Relaxed point defects in Ba3Ga3TaSi2O14 (P321)

Each is one defect in a periodic cell, named by the atoms that it adds and removes. Nearby atoms may have rearranged, and its site needn't be the most stable one. Unless it was free, the lattice is the bulk crystal's, which may come from another functional.

O in place of one Ga atom (Ba9Ga8O43Si6Ta3, charge -3), loosely relaxed in r2SCAN:
69
Lattice="8.5381 0 -5.1954 -4.269 7.3942 -5.1954 4.269 7.3942 5.1954" pbc="T T T"
Ga 2.162 7.329 -7.875
Ga 5.45 9.27 -7.778
Ga 5.075 5.517 -7.648
O 0.949 8.529 -7.135
O 3.275 6.352 -6.816
O 5.817 6.911 -6.665
O 4.292 9.082 -6.405
Ta 4.335 7.412 -5.26
Ba 6.565 3.283 -5.176
Ba 2.492 10.493 -5.164
Ba 6.709 11.642 -5.215
Ba 2.386 4.417 -5.011
Ba -0.411 7.553 -5.033
O 2.643 7.844 -4.68
O 4.616 5.632 -4.409
O -2.838 8.38 -4.158
O 8.701 13.193 -4.183
O 7.188 0.834 -4.078
O 4.156 2.391 -4.107
O 8.432 9.873 -4.024
O 0.092 10.072 -4.045
O 5.491 8.216 -3.942
O 5.262 13.464 -3.449
O 0.532 3.522 -3.31
O 9.107 3.564 -3.264
O 9.424 6.168 -3.306
O 4.785 10.915 -3.29
O 2.782 12.594 -3.339
O 6.987 5.185 -3.223
O 0.208 6.159 -3.109
O -1.847 4.483 -2.801
Si 8.492 4.961 -2.657
Si 4.285 12.371 -2.703
Ga 1.13 1.922 -2.562
Ga 5.151 5.495 -2.613
Ga 10.575 7.449 -2.579
Si 4.301 2.377 -2.519
Si -0.25 4.763 -2.51
Ga 5.313 9.292 -2.503
Si 8.423 9.857 -2.429
Si 0.104 10.057 -2.437
O 3.191 5.622 -2.164
O 5.038 3.703 -1.931
O -1.41 9.667 -1.871
O 2.823 2.214 -1.804
O 9.511 8.782 -1.794
O 1.169 9.099 -1.756
O 6.989 9.412 -1.757
O 0.386 11.555 -1.782
O 8.664 11.305 -1.715
O -0.103 1.638 -1.252
O 11.467 6.621 -1.217
O 5.516 6.679 -1.204
O 1.515 14.197 -1.239
O 2.813 6.531 -1.083
O 4.319 12.469 -1.111
O 8.548 4.975 -1.048
O 4.247 9.135 -1.039
O 0.023 4.696 -0.922
Ba -0.204 7.369 -0.441
Ta 0.065 0.068 -0.045
Ba 2.442 4.196 0.047
Ba 7.874 7.379 -0.045
Ta 4.216 7.481 0.027
Ba 2.341 10.698 0.016
O 2.713 8.203 1.083
O 4.234 5.876 1.206
O 5.644 8.157 1.237
Ga 5.375 5.665 2.595

O in place of one Ga atom (Ba9Ga8O43Si6Ta3, charge +2, atomic moments summing to 0.9 μB), loosely relaxed in r2SCAN:
69
Lattice="8.5381 0 -5.1954 -4.269 7.3942 -5.1954 4.269 7.3942 5.1954" pbc="T T T"
Ga 5.345 5.426 -7.866
Ga 5.275 9.28 -7.775
Ga 2.054 7.413 -7.73
O 6.954 9.661 -7.032
O 0.99 8.732 -6.948
O 5.726 6.542 -6.434
O 2.852 6.581 -6.294
O 4.223 8.925 -6.31
Ta 4.388 7.218 -5.293
Ta 8.498 0.026 -5.163
Ba 6.646 3.221 -5.167
Ba 2.413 4.105 -5.208
Ba 8.005 7.389 -5.171
Ba 2.444 10.582 -5.162
Ba 6.651 11.63 -5.165
Ba -0.584 7.405 -5.132
O 4.335 5.654 -4.126
O 8.507 9.861 -4.14
O 8.51 13.172 -4.053
O 7.111 0.811 -3.982
O 4.267 2.423 -4.029
O 5.542 8.113 -3.989
O -2.9 8.159 -3.971
O 0.047 9.868 -4.005
O 2.739 7.945 -3.777
O 0.976 5.843 -3.593
O 8.976 3.48 -3.361
O 7.047 5.258 -3.353
O 9.539 6.031 -3.355
O 0.432 3.364 -3.342
O -1.5 5.117 -3.338
O 4.755 10.886 -3.313
O 2.757 12.574 -3.31
O 5.233 13.476 -3.286
Si -0.004 4.824 -2.739
Si 8.517 4.917 -2.699
O 2.227 7.319 -2.697
Ga 5.353 5.52 -2.603
Ga 5.367 9.276 -2.595
Si 4.246 12.317 -2.65
Ga 1.087 12.957 -2.563
Si 8.54 9.833 -2.546
Ga 1.137 1.903 -2.429
Si 4.287 2.481 -2.436
Si -0.096 9.986 -2.419
O 3.098 6.695 -1.918
O 9.566 8.706 -1.93
O 7.072 9.502 -1.876
O 9.003 11.263 -1.863
O 4.8 3.918 -1.809
O 0.367 11.422 -1.79
O 2.806 2.25 -1.741
O 0.909 8.917 -1.663
O 0.139 4.994 -1.161
O 11.404 6.617 -1.172
O 1.382 14.133 -1.204
O -0.056 1.667 -1.091
O 8.503 4.907 -1.104
O 5.62 6.599 -1.138
O 4.331 9.023 -1.103
O 4.237 12.311 -1.056
Ba 8.104 7.377 -0.024
Ba 2.423 10.568 -0.03
Ba 2.443 4.235 0.071
Ta 4.494 7.523 0.141
O 2.829 8.069 0.993
O 4.271 5.837 1.166
O 5.782 8.207 1.296
Ga 2.109 7.361 2.546

O in place of one Ga atom (Ba9Ga8O43Si6Ta3, charge -2, atomic moments summing to 0.8 μB), loosely relaxed in r2SCAN:
69
Lattice="8.5381 0 -5.1954 -4.269 7.3942 -5.1954 4.269 7.3942 5.1954" pbc="T T T"
Ga 2.149 7.369 -7.855
Ga 5.438 9.223 -7.767
Ga 5.104 5.505 -7.659
O 3.236 6.365 -6.788
O 5.789 6.89 -6.645
O 4.271 9.072 -6.397
Ta 4.284 7.412 -5.257
Ba 6.592 3.251 -5.218
Ba 2.464 10.517 -5.184
Ba 6.705 11.642 -5.219
Ba 2.387 4.334 -5.114
Ba -0.388 7.515 -5.044
O 2.638 7.906 -4.621
O 4.533 5.644 -4.349
O -2.834 8.363 -4.164
O 8.708 13.181 -4.179
O 7.181 0.815 -4.09
O 4.175 2.418 -4.09
O 5.524 8.18 -3.964
O 8.413 9.863 -4.039
O 0.102 10.014 -4.026
O 2.767 12.588 -3.357
O 5.23 13.5 -3.4
O 0.56 3.532 -3.323
O 9.085 3.524 -3.252
O 7.035 5.198 -3.284
O 9.486 6.123 -3.33
O 4.789 10.924 -3.309
O 0.251 6.177 -3.095
O -1.812 4.499 -2.806
Si 8.523 4.948 -2.67
Ga 5.28 5.538 -2.667
Si 4.262 12.366 -2.7
Ga 10.597 7.436 -2.59
Ga 5.314 9.289 -2.554
Ga 1.14 1.965 -2.519
Si 4.296 2.442 -2.501
Si -0.213 4.777 -2.514
Si 8.419 9.847 -2.447
Si 0.097 10.003 -2.416
O 3.096 5.773 -2.122
O 5.274 1.253 -1.907
O 4.914 3.837 -1.902
O -1.434 9.656 -1.868
O 2.828 2.234 -1.776
O 9.507 8.762 -1.826
O 6.98 9.424 -1.76
O 0.376 11.52 -1.794
O 1.133 9.048 -1.689
O 8.684 11.295 -1.734
O -0.111 1.627 -1.255
O 1.495 14.19 -1.276
O 11.471 6.604 -1.224
O 5.517 6.678 -1.219
O 8.538 4.99 -1.065
O 2.734 6.544 -1.105
O 4.22 9.086 -1.103
O 4.277 12.419 -1.107
O 0.067 4.675 -0.927
Ba -0.311 7.357 -0.378
Ta 0.069 0.044 -0.046
Ba 7.948 7.384 -0.042
Ba 2.329 10.677 0.018
Ta 4.328 7.543 0.08
Ba 2.414 4.122 0.159
O 4.258 5.874 1.15
O 2.782 8.19 1.088
O 5.695 8.235 1.225
Ga 5.359 5.617 2.587

O in place of one Ta atom (Ba9Ga9O43Si6Ta2, charge +1, atomic moments summing to 1.7 μB), loosely relaxed in r2SCAN:
69
Lattice="8.5381 0 -5.1954 -4.269 7.3942 -5.1954 4.269 7.3942 5.1954" pbc="T T T"
O 4.698 7.207 -9.583
Ga 2.167 7.402 -7.68
Ga 5.062 9.247 -7.748
Ga 5.53 5.464 -7.583
O 6.894 9.649 -7.141
O 4.774 3.892 -6.969
O 0.994 8.643 -6.929
O 2.961 6.481 -6.329
O 5.731 6.596 -6.214
O 4.299 9.029 -6.114
Ba 6.748 11.741 -5.302
Ba -0.619 7.325 -5.215
Ba 2.407 10.539 -5.17
Ba 6.716 3.074 -5.115
Ba 2.388 4.117 -5.09
Ta 4.251 7.347 -5.086
Ba 7.964 7.429 -5.136
O -0.088 9.825 -4.159
O 8.461 10.053 -4.109
O 4.315 2.313 -4.045
O 4.219 5.697 -3.993
O 2.801 8.156 -4.021
O 5.671 8.07 -3.904
O 8.692 13.307 -3.903
O -2.785 7.778 -3.645
O 7.544 1.134 -3.429
O 9.045 3.488 -3.4
O 4.895 10.983 -3.435
O 2.832 12.621 -3.416
O 5.331 13.572 -3.41
O -1.482 4.98 -3.308
O 7.083 5.202 -3.335
O 0.883 6.017 -3.323
O 9.624 6.042 -3.28
O 0.646 3.381 -3.099
Si 4.346 12.388 -2.774
Si 8.57 4.905 -2.705
Ga 5.375 9.351 -2.656
Si 0.011 4.808 -2.608
Ga 5.36 5.431 -2.614
Ga 1.951 7.386 -2.615
Si -0.139 9.871 -2.565
Si 8.495 9.925 -2.514
Si 4.277 2.359 -2.449
O 9.432 8.679 -1.974
O 0.426 11.345 -1.967
O 4.772 3.813 -1.85
O 0.851 8.734 -1.883
O 2.789 2.036 -1.804
O 7.027 9.634 -1.838
O 2.833 6.552 -1.271
O 4.17 9.035 -1.331
O 5.625 6.561 -1.215
O 4.292 12.368 -1.177
O 8.586 4.888 -1.108
O -0.089 4.928 -1.017
Ta 4.214 7.443 -0.173
Ba 2.408 4.209 -0.092
Ba 7.89 7.39 -0.091
Ba 2.392 10.606 -0.135
O 2.742 8.277 0.887
O 5.618 8.267 0.946
O 4.158 5.859 1.068
Ga 5.347 5.516 2.388
Ga 2.082 7.539 2.377
Ga 5.412 8.964 2.622
O 5.637 6.964 3.49
O 3.42 7.39 3.737
O 3.819 8.794 3.663

O in place of one Ta atom (Ba9Ga9O43Si6Ta2, charge -1, atomic moments summing to 1.7 μB), loosely relaxed in r2SCAN:
69
Lattice="8.5381 0 -5.1954 -4.269 7.3942 -5.1954 4.269 7.3942 5.1954" pbc="T T T"
O 5.705 7.641 -8.596
Ga 5.465 5.74 -7.795
Ga 4.911 9.191 -7.84
Ga 2.124 7.538 -7.726
O 6.875 9.487 -7.17
O 4.822 4.026 -7.128
O 3.007 6.671 -6.37
O 5.724 6.569 -6.166
O 4.295 9.173 -6.114
Ba 6.585 11.432 -5.345
Ba 6.809 3.078 -5.231
Ba 2.51 4.299 -5.206
Ba -0.67 7.391 -5.145
Ba 8.048 7.38 -5.11
Ta 4.325 7.488 -5.114
Ba 2.336 10.673 -5.064
O -0.108 9.781 -4.163
O 8.673 12.848 -4.233
O 4.276 2.449 -4.053
O 8.54 9.882 -4.105
O 2.897 8.297 -3.98
O 5.747 8.266 -3.96
O 4.187 5.89 -3.918
O 7.503 1.214 -3.495
O 0.575 3.538 -3.456
O 7.063 5.177 -3.365
O 1.004 6.091 -3.421
O 9.111 3.558 -3.326
O -1.441 5.201 -3.346
O 4.773 11.038 -3.327
O 5.241 13.64 -3.34
O 9.535 6.188 -3.206
O 2.702 12.711 -3.136
Si 0.058 4.926 -2.749
Si 8.557 4.982 -2.673
Si 4.264 12.469 -2.659
Ga 5.373 5.492 -2.605
Ga 2.083 7.39 -2.637
Ga 5.391 9.407 -2.589
Si -0.16 9.736 -2.563
Si 4.199 2.466 -2.455
Si 8.583 9.967 -2.511
O 2.667 2.2 -1.853
O 0.842 8.599 -1.914
O 0.402 11.151 -1.936
O 5.132 1.309 -1.753
O 4.723 3.901 -1.825
O 9.552 8.796 -1.832
O 7.091 9.71 -1.839
O 2.913 6.547 -1.259
O 5.703 6.701 -1.28
O 0.091 4.879 -1.151
O 4.246 9.065 -1.222
O 8.454 4.94 -1.072
O 4.385 12.44 -1.066
O 1.429 13.539 -0.87
Ta 4.263 7.428 -0.102
Ba 7.936 7.442 -0.059
Ba 2.382 10.675 -0.073
Ba 2.432 4.258 0.036
O 0.337 13.894 0.016
O 2.796 8.196 0.945
O 4.38 5.74 0.969
O 5.644 8.174 1.108
Ga 5.25 9.281 2.518
Ga 5.041 5.486 2.649
Ga 2.422 7.722 2.68
O 3.191 6.141 3.394
O 3.816 8.811 3.513

O in place of one Ta atom (Ba9Ga9O43Si6Ta2, charge -3), loosely relaxed in r2SCAN:
69
Lattice="8.5381 0 -5.1954 -4.269 7.3942 -5.1954 4.269 7.3942 5.1954" pbc="T T T"
Ga 4.899 9.23 -7.812
Ga 2.151 7.475 -7.682
Ga 5.475 5.457 -7.569
O 6.903 9.646 -7.143
O 4.792 3.849 -6.927
O 0.827 8.623 -6.935
O 2.937 6.57 -6.294
O 5.723 6.549 -6.164
O 4.339 9.08 -6.075
Ba -0.781 7.322 -5.283
Ba 6.749 11.709 -5.328
Ba 6.817 2.989 -5.183
Ba 2.409 4.144 -5.111
Ta 4.274 7.398 -5.087
Ba 8.02 7.403 -5.112
Ba 2.378 10.645 -5.086
O -3.584 7.011 -4.488
O -0.077 9.809 -4.133
O 4.303 2.381 -4.032
O 4.17 5.76 -3.959
O 2.848 8.228 -4.001
O 8.55 9.948 -4.026
O 5.725 8.107 -3.93
O 8.529 13.379 -3.711
O -2.764 7.802 -3.578
O 9.088 3.546 -3.382
O 7.039 5.138 -3.395
O 0.85 6.111 -3.387
O 4.99 10.981 -3.368
O 7.439 1.308 -3.335
O 0.599 3.488 -3.334
O -1.526 5.055 -3.316
O 9.479 6.165 -3.324
O 2.846 12.53 -3.348
O 5.325 13.576 -3.344
Si 0.013 4.855 -2.705
Si 8.548 4.979 -2.73
Si 4.333 12.364 -2.729
Ga 5.372 5.464 -2.628
Ga 1.986 7.393 -2.636
Ga 5.397 9.316 -2.618
Si -0.119 9.858 -2.531
Si 4.223 2.439 -2.432
Si 8.552 9.832 -2.428
O 0.857 8.687 -1.864
O 0.539 11.267 -1.92
O 2.689 2.325 -1.841
O 4.824 3.854 -1.825
O 9.462 8.609 -1.817
O 7.053 9.591 -1.79
O 2.887 6.487 -1.352
O 5.696 6.716 -1.359
O 4.075 9.005 -1.415
O 0 4.919 -1.103
O 8.505 4.928 -1.124
O 4.339 12.329 -1.121
Ta 4.233 7.416 -0.17
Ba 2.457 10.543 -0.055
Ba 2.435 4.292 0.048
Ba 7.822 7.339 0.068
O 5.549 8.435 0.829
O 4.454 5.78 0.876
O 2.723 8.077 0.88
Ga 5.336 8.925 2.64
Ga 4.97 5.73 2.673
Ga 2.431 7.611 2.682
O 5.948 7.176 3.243
O 3.233 6.113 3.394
O 3.648 8.944 3.372

O in place of one Ta atom (Ba9Ga9O43Si6Ta2, charge -5), loosely relaxed in r2SCAN:
69
Lattice="8.5381 0 -5.1954 -4.269 7.3942 -5.1954 4.269 7.3942 5.1954" pbc="T T T"
Ga 5.405 5.991 -7.89
Ga 2.493 7.086 -7.896
Ga 4.9 9.096 -7.907
O 4.927 3.832 -6.945
O 5.627 6.464 -6.093
O 2.759 6.705 -6.087
O 4.431 9.041 -6.1
Ba 6.761 3.06 -5.207
Ba -0.697 7.417 -5.197
Ba 7.965 7.415 -5.151
Ba 2.393 10.528 -5.201
Ba 6.76 11.663 -5.177
Ba 2.411 4.181 -5.113
Ta 4.267 7.392 -5.069
O -0.031 9.827 -4.117
O 4.24 2.489 -4.011
O 8.562 9.864 -4.013
O 4.104 5.798 -3.856
O 5.733 8.076 -3.855
O 2.939 8.318 -3.87
O 2.838 12.52 -3.47
O 7.406 1.26 -3.369
O 0.462 3.529 -3.431
O 9.055 3.471 -3.358
O 6.975 5.068 -3.362
O -1.555 5.191 -3.357
O 0.92 6.104 -3.371
O 9.383 6.084 -3.418
O -2.628 7.729 -3.377
O 5.243 13.556 -3.352
O 4.913 10.948 -3.336
O 7.978 13.16 -3.328
Si -0.038 4.898 -2.738
Si 8.511 4.917 -2.731
Si 4.285 12.356 -2.742
Ga 5.344 5.481 -2.576
Ga 2.049 7.378 -2.602
Ga 5.388 9.312 -2.579
Si 0.018 9.891 -2.507
Si 4.205 2.477 -2.398
Si 8.581 9.898 -2.405
O 0.913 11.201 -2.044
O 0.873 8.617 -1.852
O 2.63 2.49 -1.84
O 4.782 3.905 -1.761
O 11.312 6.091 -1.763
O 9.447 8.605 -1.788
O 7.057 9.638 -1.786
O -1.444 9.871 -1.837
O 5.057 1.292 -1.737
O 2.911 6.505 -1.259
O 4.113 9.021 -1.321
O 5.693 6.676 -1.248
O -0.004 4.921 -1.134
O 8.466 4.915 -1.128
O 4.222 12.335 -1.143
O -0.164 13.484 -1.146
Ta 4.25 7.436 -0.098
Ba 7.871 7.394 0.106
Ba 2.457 10.574 0.06
Ba 2.438 4.325 0.169
O 2.706 8.12 0.93
O 5.574 8.488 0.852
O 4.417 5.891 1.081
Ga 5.412 5.675 2.651
Ga 2.439 7.769 2.721
Ga 5.431 8.904 2.68
O 6.29 7.247 3.139
O 3.758 8.904 3.447

O in place of one Ta atom (Ba9Ga9O43Si6Ta2, charge -7), loosely relaxed in r2SCAN:
69
Lattice="8.5381 0 -5.1954 -4.269 7.3942 -5.1954 4.269 7.3942 5.1954" pbc="T T T"
Ga 4.757 8.964 -8.61
Ga 2.356 7.123 -7.86
Ga 5.334 5.84 -7.826
O 0.921 8.583 -7.037
O 4.278 8.881 -6.433
O 2.717 6.638 -6.098
O 5.625 6.336 -6.038
Ba 6.853 3.08 -5.365
Ba 7.965 7.465 -5.254
Ta 4.272 7.452 -5.216
Ba 2.42 10.588 -5.225
Ba 6.787 11.697 -5.246
Ba 2.445 4.196 -5.131
Ba -0.828 7.506 -5.14
O 4.36 2.452 -4.117
O 5.732 8.187 -4.008
O 8.583 9.838 -4.037
O 4.066 5.827 -3.899
O 3.017 8.378 -3.919
O 0.103 9.89 -3.942
O 7.235 1.121 -3.689
O 0.609 3.695 -3.399
O 0.83 6.321 -3.358
O 4.821 10.925 -3.377
O 2.739 12.535 -3.398
O 6.966 5.041 -3.31
O -1.553 5.139 -3.322
O 9.364 6.145 -3.332
O -2.638 7.55 -3.27
O 7.905 13.153 -3.34
O 5.157 13.521 -3.344
O 9.078 3.518 -3.208
Si 8.492 4.942 -2.668
Si -0.004 5.02 -2.746
Si 4.197 12.324 -2.724
Ga 5.267 5.465 -2.606
Ga 2.192 7.389 -2.626
Ga 5.355 9.292 -2.623
Si 4.295 2.371 -2.508
Si 8.57 9.83 -2.434
Si 0.16 9.895 -2.326
O 2.762 2.196 -1.98
Ga 0.997 1.319 -1.926
O 4.798 3.809 -1.832
O 9.349 8.498 -1.827
O 1.181 8.716 -1.76
O 7.028 9.67 -1.831
O 9.206 11.192 -1.834
O 0.825 11.299 -1.722
O -1.241 9.669 -1.602
O 3.051 6.354 -1.41
O 5.762 6.665 -1.309
O 4.24 8.955 -1.239
O 8.492 5.016 -1.055
O 0.029 5.053 -1.139
O 4.226 12.275 -1.122
O 0.979 1.97 -0.079
Ta 4.297 7.293 -0.054
Ba 2.377 4.165 0.034
Ba 7.831 7.4 0.139
Ba 2.612 10.424 0.254
O 2.617 7.823 0.761
O 4.477 5.601 0.891
O 5.454 8.204 1.144
Ga 2.285 7.451 2.591
Ga 5.023 5.614 2.683
O 3.431 8.913 3.071
O 3.193 6.001 3.306
O 5.858 6.959 3.578

O in place of one Ta atom (Ba9Ga9O43Si6Ta2, charge +2, atomic moments summing to 0.9 μB), loosely relaxed in r2SCAN:
69
Lattice="8.5381 0 -5.1954 -4.269 7.3942 -5.1954 4.269 7.3942 5.1954" pbc="T T T"
O 4.75 7.196 -9.693
Ga 5.101 9.221 -7.77
Ga 2.175 7.367 -7.713
Ga 5.514 5.462 -7.626
O 6.906 9.637 -7.161
O 4.739 3.911 -6.998
O 1.073 8.673 -6.96
O 2.93 6.453 -6.339
O 5.698 6.616 -6.273
O 4.255 8.994 -6.183
Ba 6.713 11.686 -5.288
Ba 7.891 7.44 -5.184
Ba 2.437 10.566 -5.179
Ba 6.65 3.146 -5.107
Ba 2.372 4.109 -5.082
Ta 4.221 7.331 -5.113
Ba -0.435 7.352 -5.137
O -0.042 9.898 -4.153
O 8.446 10.009 -4.117
O 4.293 2.329 -4.027
O 4.233 5.692 -4.008
O 2.759 8.125 -4.045
O 8.754 13.291 -4.002
O 5.62 8.085 -3.914
O -2.758 7.806 -3.755
O 7.541 1.059 -3.544
O 9.005 3.462 -3.4
O 4.833 10.973 -3.432
O 2.808 12.645 -3.392
O 5.314 13.557 -3.424
O -1.455 4.954 -3.271
O 7.05 5.2 -3.332
O 0.939 5.944 -3.264
O 9.569 6.029 -3.341
O 0.643 3.316 -2.99
Si 4.327 12.391 -2.759
Si 8.538 4.889 -2.72
Ga 5.346 5.464 -2.595
Ga 1.965 7.373 -2.593
Ga 5.348 9.353 -2.647
Si -0.117 9.894 -2.562
Si 0.021 4.774 -2.547
Si 8.462 9.935 -2.522
Si 4.32 2.384 -2.431
O 0.86 8.737 -1.896
O 9.417 8.709 -1.941
O 0.419 11.365 -1.921
O 4.79 3.839 -1.838
O 7.002 9.639 -1.84
O 2.861 2.048 -1.725
O 4.182 9.058 -1.276
O 2.854 6.561 -1.238
O 5.604 6.553 -1.157
O 4.297 12.373 -1.164
O 8.593 4.913 -1.125
O -0.093 4.918 -0.961
Ba 7.882 7.384 -0.079
Ta 4.206 7.469 -0.144
Ba 2.373 10.657 -0.129
Ba 2.427 4.223 -0.043
O 2.723 8.323 0.9
O 5.641 8.245 0.999
O 4.092 5.952 1.199
Ga 1.923 7.552 2.292
Ga 5.336 5.528 2.436
Ga 5.552 8.966 2.654
O 5.882 6.999 3.502
O 3.384 7.364 3.596
O 3.79 8.648 3.626

O in place of one Ta atom (Ba9Ga9O43Si6Ta2, charge -2, atomic moments summing to 0.9 μB), loosely relaxed in r2SCAN:
69
Lattice="8.5381 0 -5.1954 -4.269 7.3942 -5.1954 4.269 7.3942 5.1954" pbc="T T T"
Ga 4.895 9.12 -7.891
Ga 5.507 5.789 -7.798
Ga 2.095 7.554 -7.707
O 4.84 4.028 -7.151
O 6.894 9.564 -7.132
O 2.965 6.677 -6.35
O 5.697 6.53 -6.115
O 4.284 9.146 -6.142
Ba 6.598 11.529 -5.392
Ba 6.791 3.066 -5.247
Ba 2.512 4.296 -5.234
Ba -0.672 7.386 -5.1
Ba 8.01 7.4 -5.108
Ta 4.304 7.494 -5.113
Ba 2.328 10.722 -5.04
O 8.7 12.864 -4.228
O -0.113 9.789 -4.142
O 8.556 9.891 -4.128
O 4.249 2.451 -4.025
O 2.89 8.33 -3.964
O 5.727 8.269 -3.965
O 4.129 5.9 -3.9
O 7.444 1.223 -3.492
O 0.604 3.532 -3.464
O 6.986 5.087 -3.387
O 1.018 6.08 -3.417
O -2.77 7.6 -3.381
O 9.08 3.522 -3.345
O -1.42 5.16 -3.334
O 9.408 6.181 -3.267
O 4.773 11.061 -3.326
O 5.235 13.653 -3.341
O 2.696 12.752 -3.116
Si 0.082 4.908 -2.744
Si 8.498 4.951 -2.711
Ga 5.336 5.484 -2.61
Ga 2.096 7.382 -2.636
Ga 5.402 9.425 -2.602
Si 4.252 12.49 -2.649
Si -0.146 9.747 -2.538
Si 8.611 9.961 -2.532
Si 4.175 2.471 -2.425
O 0.833 8.569 -1.916
O 9.577 8.781 -1.859
O 7.114 9.701 -1.86
O 0.508 11.132 -1.937
O 2.65 2.208 -1.81
O 4.691 3.907 -1.796
O 5.104 1.314 -1.721
O 2.93 6.552 -1.257
O 5.723 6.726 -1.333
O 4.269 9.078 -1.223
O 0.112 4.866 -1.147
O 8.418 4.928 -1.103
O 4.387 12.443 -1.056
O 1.444 13.561 -0.839
Ta 4.299 7.418 -0.107
Ba 7.925 7.437 -0.082
Ba 2.41 10.663 -0.069
Ba 2.435 4.304 0.101
O 0.402 13.944 0.076
O 4.475 5.727 0.9
O 2.834 8.165 0.95
O 5.674 8.192 1.097
Ga 5.266 9.276 2.52
Ga 4.937 5.517 2.677
Ga 2.482 7.648 2.699
O 3.205 6.058 3.308
O 3.831 8.827 3.506

O in place of one Ta atom (Ba9Ga9O43Si6Ta2, charge -4, atomic moments summing to 0.9 μB), loosely relaxed in r2SCAN:
69
Lattice="8.5381 0 -5.1954 -4.269 7.3942 -5.1954 4.269 7.3942 5.1954" pbc="T T T"
O 3.298 8.626 -8.491
Ga 2.508 7.094 -7.898
Ga 5.234 5.415 -7.653
Ga 4.942 9.258 -7.749
O 6.987 9.7 -7.017
O 4.912 3.738 -6.86
O 5.549 6.639 -6.322
O 2.74 6.659 -6.106
O 4.384 9.147 -6.01
Ba -0.561 7.331 -5.407
Ba 7.931 7.411 -5.19
Ba 2.348 10.628 -5.178
Ba 6.749 11.711 -5.25
Ba 6.846 2.91 -5.131
Ba 2.386 4.127 -5.1
Ta 4.216 7.42 -5.088
O -3.129 7.39 -4.593
O 4.271 2.438 -4.106
O -0.052 9.896 -4.072
O 4.17 5.767 -3.98
O 8.601 9.882 -3.986
O 5.725 8.031 -3.898
O 2.871 8.304 -3.919
O -2.465 8.144 -3.678
O 9.434 6.144 -3.454
O 2.901 12.465 -3.475
O 9.105 3.542 -3.366
O 0.456 3.604 -3.443
O 7.013 5.096 -3.407
O 5.008 10.908 -3.376
O 7.981 13.109 -3.376
O 5.291 13.535 -3.372
O -1.661 5.163 -3.324
O 0.76 6.216 -3.308
Si 8.545 4.993 -2.767
Si 4.337 12.3 -2.784
Si -0.119 4.924 -2.726
Ga 5.355 5.46 -2.645
Ga 1.972 7.45 -2.598
Ga 5.422 9.27 -2.612
Si 4.24 2.419 -2.5
Si -0.081 9.919 -2.47
Si 8.587 9.783 -2.389
O 5.14 1.243 -1.876
O 2.672 2.312 -1.92
O 4.757 3.865 -1.86
O 0.57 11.335 -1.862
O 9.474 8.527 -1.79
O 0.915 8.768 -1.803
O 7.076 9.554 -1.773
O 4.123 8.985 -1.373
O 2.868 6.502 -1.335
O 5.684 6.652 -1.314
O 8.513 4.973 -1.165
O 4.325 12.264 -1.175
O -0.099 4.91 -1.119
Ta 4.23 7.401 -0.155
Ba 2.401 4.261 -0.007
Ba 2.489 10.561 -0.008
Ba 7.839 7.314 0.126
O 4.405 5.767 0.915
O 2.745 8.081 0.91
O 5.551 8.423 0.858
Ga 4.868 5.729 2.722
Ga 2.443 7.642 2.7
Ga 5.376 8.817 2.675
O 5.984 7.074 3.222
O 3.146 6.131 3.428
O 3.708 8.955 3.386

O in place of one Ta atom (Ba9Ga9O43Si6Ta2, charge -6, atomic moments summing to 0.9 μB), loosely relaxed in r2SCAN:
69
Lattice="8.5381 0 -5.1954 -4.269 7.3942 -5.1954 4.269 7.3942 5.1954" pbc="T T T"
Ga 4.728 9.05 -8.345
Ga 2.329 7.124 -7.88
Ga 5.277 5.738 -7.833
O 0.838 8.552 -7.071
O 4.936 3.84 -7.045
O 4.317 8.957 -6.385
O 5.633 6.428 -6.134
O 2.734 6.681 -6.115
Ba 6.826 3.05 -5.325
Ba 6.765 11.684 -5.282
Ba 7.979 7.448 -5.246
Ta 4.273 7.462 -5.194
Ba 2.403 10.602 -5.219
Ba 2.417 4.211 -5.147
Ba -0.767 7.471 -5.144
O 4.301 2.457 -4.127
O 8.589 9.857 -4.052
O 4.126 5.82 -3.957
O 5.738 8.181 -4.002
O 0.114 9.864 -3.967
O 3.009 8.361 -3.909
O 7.241 1.183 -3.594
O 0.547 3.693 -3.481
O 4.82 10.919 -3.387
O 2.73 12.517 -3.407
O 7.875 13.158 -3.374
O 5.154 13.515 -3.386
O 6.965 5.069 -3.33
O -1.575 5.177 -3.333
O 9.357 6.202 -3.306
O 0.827 6.303 -3.32
O -2.689 7.583 -3.296
O 9.078 3.57 -3.242
Si -0.027 4.992 -2.752
Si 8.483 4.987 -2.673
Si 4.198 12.325 -2.747
Ga 5.268 5.463 -2.604
Ga 2.17 7.397 -2.604
Ga 5.374 9.302 -2.622
Si 4.243 2.372 -2.52
Si 8.583 9.855 -2.451
Si 0.131 9.875 -2.353
O 2.7 2.241 -1.965
O 4.776 3.802 -1.85
O 9.415 8.568 -1.822
O 7.052 9.674 -1.837
O 1.158 8.717 -1.749
O -1.292 9.638 -1.669
O 0.776 11.28 -1.744
O 3.053 6.361 -1.405
O 5.758 6.658 -1.308
O 4.272 8.959 -1.227
O 0.016 4.968 -1.142
O 8.478 5.01 -1.063
O 4.246 12.296 -1.145
Ta 4.304 7.301 -0.051
Ba 2.399 4.143 0.049
O 1.147 1.737 0.125
Ba 7.848 7.401 0.097
Ba 2.599 10.465 0.175
O 2.656 7.878 0.797
O 4.457 5.589 0.876
O 5.49 8.152 1.171
Ga 2.323 7.483 2.615
Ga 5.029 5.593 2.663
Ga 5.33 8.611 3.211
O 3.522 8.898 3.185
O 3.206 6.01 3.296
O 5.904 6.893 3.596
